Relaxed structures from a DFT study of a free-standing (001) film of 8 cation layers cut from polar orthorhombic (Pca21) ZrO2; polar axis c, bare, faces named by its polarization as cut

They can include metastable forms, forms that only their symmetry keeps from distorting, and reference structures, such as a clean host or a free molecule. Many lattices were held, and may come from another functional. Learned potentials proposed many of the starting structures, and made any amorphous part.

A film (32 O and 16 Zr atoms), relaxed in r2SCAN+rVV10:
48
Lattice="5.0622 0 0 0 5.2732 0 0 0 33.8" pbc="T T F"
O 4.681 2.35 7
O 0.379 4.986 7.001
Zr 0.927 1.319 8.038
Zr 4.134 3.955 8.037
O 2.474 2.624 8.851
O 2.586 5.261 8.851
O 5.045 0.13 9.496
O 0.015 2.766 9.495
Zr 3.555 1.396 10.312
Zr 1.505 4.033 10.312
O 2.121 0.482 11.385
O 2.94 3.119 11.384
O 4.639 1.357 12.095
O 0.421 3.994 12.094
Zr 1.052 0.457 13.162
Zr 4.009 3.094 13.162
O 2.499 1.739 14.064
O 2.562 4.375 14.064
O 0.025 1.86 14.577
O 5.035 4.497 14.577
Zr 3.591 0.503 15.478
Zr 1.47 3.14 15.478
O 2.932 2.229 16.553
O 2.129 4.865 16.554
O 4.659 0.485 17.249
O 0.4 3.122 17.248
Zr 4.001 2.21 18.323
Zr 1.059 4.847 18.323
O 2.504 0.853 19.225
O 2.557 3.49 19.225
O 0.03 0.975 19.738
O 5.03 3.611 19.738
Zr 1.477 2.256 20.64
Zr 3.583 4.893 20.64
O 2.954 1.358 21.706
O 2.107 3.994 21.707
O 0.409 2.231 22.417
O 4.65 4.867 22.418
Zr 4.036 1.319 23.489
Zr 1.025 3.955 23.489
O 2.546 2.584 24.306
O 2.515 5.221 24.307
O 0.056 0.091 24.95
O 5.005 2.728 24.95
Zr 1.602 1.398 25.765
Zr 3.459 4.034 25.765
O 2.915 0.37 26.8
O 2.146 3.007 26.799

A film (32 O and 16 Zr atoms), relaxed in r2SCAN+rVV10:
48
Lattice="5.0622 0 0 0 5.2732 0 0 0 34.6" pbc="T T F"
O 0.107 0.142 7.012
O 2.674 2.597 7.233
Zr 3.938 4.124 7.898
Zr 1.373 1.357 8.11
O 0.118 2.829 8.703
O 2.469 5.028 9.023
O 4.976 0.013 9.615
O 2.264 2.185 9.959
Zr 1.029 3.784 10.498
Zr 3.547 0.892 10.844
O 4.8 2.475 11.349
O 2.498 4.554 11.791
O 5.041 4.915 12.208
O 2.717 1.726 12.65
Zr 3.966 3.343 13.136
Zr 1.432 0.412 13.528
O 0.192 2.025 13.998
O 2.498 4.085 14.482
O 5.016 4.468 14.833
O 2.264 1.259 15.315
Zr 1.021 2.875 15.785
Zr 3.551 5.211 16.183
O 4.799 1.553 16.658
O 2.483 3.622 17.138
O 5.026 4.001 17.483
O 2.71 0.801 17.956
Zr 3.962 2.401 18.442
Zr 1.436 4.748 18.83
O 0.16 1.069 19.345
O 2.515 3.184 19.767
O 5.038 3.528 20.163
O 2.304 0.37 20.578
Zr 1.017 1.918 21.127
Zr 3.57 4.32 21.46
O 4.866 0.587 22.077
O 2.441 2.818 22.371
O 4.981 3.066 22.876
O 2.625 0.069 23.162
Zr 3.858 1.485 23.876
Zr 1.351 4.027 24
O 0.213 0.31 24.759
O 2.828 2.968 24.922
O 2.961 0.596 25.822
O 0.453 3.192 25.793
Zr 4.384 4.699 26.631
Zr 1.901 2.072 26.705
O 0.543 0.701 27.512
O 3.106 3.37 27.588

A film (32 O and 16 Zr atoms), relaxed in r2SCAN+rVV10:
48
Lattice="5.0622 0 0 0 5.2732 0 0 0 34.3" pbc="T T F"
O 0.133 1.012 6.979
O 2.663 3.649 6.979
Zr 3.987 2.299 7.861
Zr 1.456 4.935 7.862
O 2.544 1.162 8.729
O 0.013 3.798 8.729
O 4.877 1.438 9.685
O 2.346 4.074 9.685
Zr 3.4 0.325 10.602
Zr 0.868 2.961 10.603
O 2.185 1.654 11.541
O 4.716 4.291 11.541
O 4.725 1.684 12.243
O 2.194 4.321 12.243
Zr 0.915 0.398 13.197
Zr 3.446 3.034 13.197
O 2.313 1.574 14.169
O 4.844 4.211 14.168
O 4.932 1.431 14.887
O 2.401 4.067 14.887
Zr 1.279 2.605 15.863
Zr 3.81 5.242 15.862
O 2.514 1.299 16.834
O 5.044 3.936 16.834
O 5.06 1.275 17.473
O 2.528 3.911 17.473
Zr 3.776 2.616 18.446
Zr 1.245 5.253 18.447
O 2.642 1.165 19.424
O 0.112 3.8 19.425
O 0.193 1.036 20.13
O 2.725 3.673 20.13
Zr 1.572 2.226 21.101
Zr 4.103 4.862 21.102
O 2.848 0.961 22.057
O 0.317 3.597 22.057
O 0.342 1.016 22.765
O 2.874 3.653 22.765
Zr 4.211 2.366 23.704
Zr 1.679 5.003 23.704
O 2.741 1.237 24.622
O 0.21 3.873 24.622
O 0.022 1.501 25.567
O 2.553 4.138 25.567
Zr 3.648 0.358 26.437
Zr 1.117 2.994 26.437
O 2.438 1.643 27.321
O 4.969 4.279 27.321
